Relaxed surfaces of Cu4O3 (I41/amd)

Miller indices refer to the conventional cell with roughly a = 5.8 Å, c = 9.9 Å. A slab's termination, or an adsorbate's site, needn't be the most stable one. Unless it was free, the lattice is the bulk crystal's, which may come from another functional.

A (112) slab with CO added as an adsorbate (1 C, 32 Cu and 25 O atoms, net moment 0.2 μB), relaxed in RPBE with the first 38 atoms held:
58
Lattice="6.5474 0 0 0 8.4807 0 0 0 27.2982" pbc="T T F"
O 1.6 1.355 6.035
Cu 6.53 2.221 6.037
O 4.927 3.142 5.962
Cu 3.271 2.266 6.144
Cu 5.278 4.222 7.421
Cu 1.914 0.117 7.543
O 0.327 7.532 7.481
Cu 1.287 3.556 7.551
Cu 5.29 8.453 7.645
O 3.666 0.929 7.7
O 5.396 5.337 8.924
Cu 0.549 6.412 9.037
Cu 3.902 6.451 9.062
O 2.181 3.169 9.191
O 2.306 7.421 9.153
Cu 3.89 2.1 9.267
O 5.617 1.175 9.517
Cu 0.668 2.102 9.54
Cu 5.76 4.298 10.699
O 0.834 5.384 10.69
Cu 2.477 8.473 10.712
O 4.114 3.273 10.82
Cu 2.462 4.299 10.81
Cu 5.688 0.032 10.942
O 2.659 1.049 12.267
Cu 1.114 2.096 12.335
Cu 4.363 2.163 12.431
O 6.132 3.153 12.405
Cu 1.059 6.403 12.367
O 5.837 7.393 12.394
O 2.762 5.29 12.531
Cu 4.308 6.336 12.463
Cu 6.281 4.273 13.857
Cu 2.96 0.059 13.988
O 1.308 7.513 13.979
Cu 6.209 0.058 14.099
O 4.588 1.144 14.108
Cu 2.945 4.233 14.086
O 6.322 5.424 15.284
Cu 1.513 6.343 15.534
Cu 4.787 6.43 15.464
O 3.109 3.166 15.624
Cu 1.526 2.176 15.701
O 3.242 7.446 15.703
O 0.029 1.08 15.848
Cu 4.872 2.166 15.75
Cu 0.05 4.214 17.134
O 1.707 5.108 17.055
Cu 3.444 4.301 17.229
O 5.044 3.248 17.339
Cu 0.176 8.385 17.289
Cu 3.573 8.225 17.383
Cu 5.311 6.351 18.597
O 3.7 5.493 18.731
Cu 2.016 6.379 18.655
O 0.367 7.267 18.74
C 3.682 0.733 18.9
O 3.733 1.28 19.906

A (112) slab with CO added as an adsorbate (1 C, 32 Cu and 25 O atoms, net moment 0.1 μB), relaxed in RPBE with the first 38 atoms held:
58
Lattice="6.5474 0 0 0 8.4807 0 0 0 27.2982" pbc="T T F"
O 1.6 1.355 6.035
Cu 6.53 2.221 6.037
O 4.927 3.142 5.962
Cu 3.271 2.266 6.144
Cu 5.278 4.222 7.421
Cu 1.914 0.117 7.543
O 0.327 7.532 7.481
Cu 1.287 3.556 7.551
Cu 5.29 8.453 7.645
O 3.666 0.929 7.7
O 5.396 5.337 8.924
Cu 0.549 6.412 9.037
Cu 3.902 6.451 9.062
O 2.181 3.169 9.191
O 2.306 7.421 9.153
Cu 3.89 2.1 9.267
O 5.617 1.175 9.517
Cu 0.668 2.102 9.54
Cu 5.76 4.298 10.699
O 0.834 5.384 10.69
Cu 2.477 8.473 10.712
O 4.114 3.273 10.82
Cu 2.462 4.299 10.81
Cu 5.688 0.032 10.942
O 2.659 1.049 12.267
Cu 1.114 2.096 12.335
Cu 4.363 2.163 12.431
O 6.132 3.153 12.405
Cu 1.059 6.403 12.367
O 5.837 7.393 12.394
O 2.762 5.29 12.531
Cu 4.308 6.336 12.463
Cu 6.281 4.273 13.857
Cu 2.96 0.059 13.988
O 1.308 7.513 13.979
Cu 6.209 0.058 14.099
O 4.588 1.144 14.108
Cu 2.945 4.233 14.086
O 6.406 5.364 15.332
Cu 4.789 6.275 15.315
O 3.089 3.157 15.585
Cu 1.577 6.328 15.552
O 3.28 7.362 15.631
Cu 1.495 2.221 15.666
Cu 4.82 2.224 15.743
O 6.516 1.18 15.827
Cu 0.116 4.205 17.204
Cu 4.186 7.801 17.244
O 1.798 5.176 17.26
O 5.081 3.261 17.369
Cu 3.452 4.22 17.432
Cu 6.477 0.299 17.467
Cu 1.08 6.556 18.273
O 0.12 7.923 19.082
Cu 5.221 6.832 19.288
C 3.47 4.504 19.441
O 2.926 3.535 19.908
O 3.935 5.596 19.869

A (112) slab (32 Cu and 24 O atoms, net moment 0.5 μB), relaxed in RPBE with the first 38 atoms held:
56
Lattice="6.5474 0 0 0 8.4807 0 0 0 27.2982" pbc="T T F"
O 1.6 1.355 6.035
Cu 6.53 2.221 6.037
O 4.927 3.142 5.962
Cu 3.271 2.266 6.144
Cu 5.278 4.222 7.421
Cu 1.914 0.117 7.543
O 0.327 7.532 7.481
Cu 1.287 3.556 7.551
Cu 5.29 8.453 7.645
O 3.666 0.929 7.7
O 5.396 5.337 8.924
Cu 0.549 6.412 9.037
Cu 3.902 6.451 9.062
O 2.181 3.169 9.191
O 2.306 7.421 9.153
Cu 3.89 2.1 9.267
O 5.617 1.175 9.517
Cu 0.668 2.102 9.54
Cu 5.76 4.298 10.699
O 0.834 5.384 10.69
Cu 2.477 8.473 10.712
O 4.114 3.273 10.82
Cu 2.462 4.299 10.81
Cu 5.688 0.032 10.942
O 2.659 1.049 12.267
Cu 1.114 2.096 12.335
Cu 4.363 2.163 12.431
O 6.132 3.153 12.405
Cu 1.059 6.403 12.367
O 5.837 7.393 12.394
O 2.762 5.29 12.531
Cu 4.308 6.336 12.463
Cu 6.281 4.273 13.857
Cu 2.96 0.059 13.988
O 1.308 7.513 13.979
Cu 6.209 0.058 14.099
O 4.588 1.144 14.108
Cu 2.945 4.233 14.086
O 6.353 5.415 15.282
Cu 4.753 6.34 15.255
Cu 1.533 6.34 15.53
O 3.117 3.181 15.645
O 3.241 7.41 15.604
Cu 1.521 2.21 15.738
Cu 4.874 2.172 15.761
O 0.027 1.096 15.874
Cu 0.131 4.219 17.143
O 1.757 5.171 17.098
Cu 4.134 7.789 17.246
O 5.095 3.295 17.315
Cu 3.509 4.361 17.254
Cu 0.144 8.461 17.377
Cu 2.153 6.512 18.661
O 3.822 5.597 18.762
Cu 5.441 6.46 18.764
O 0.493 7.384 18.838
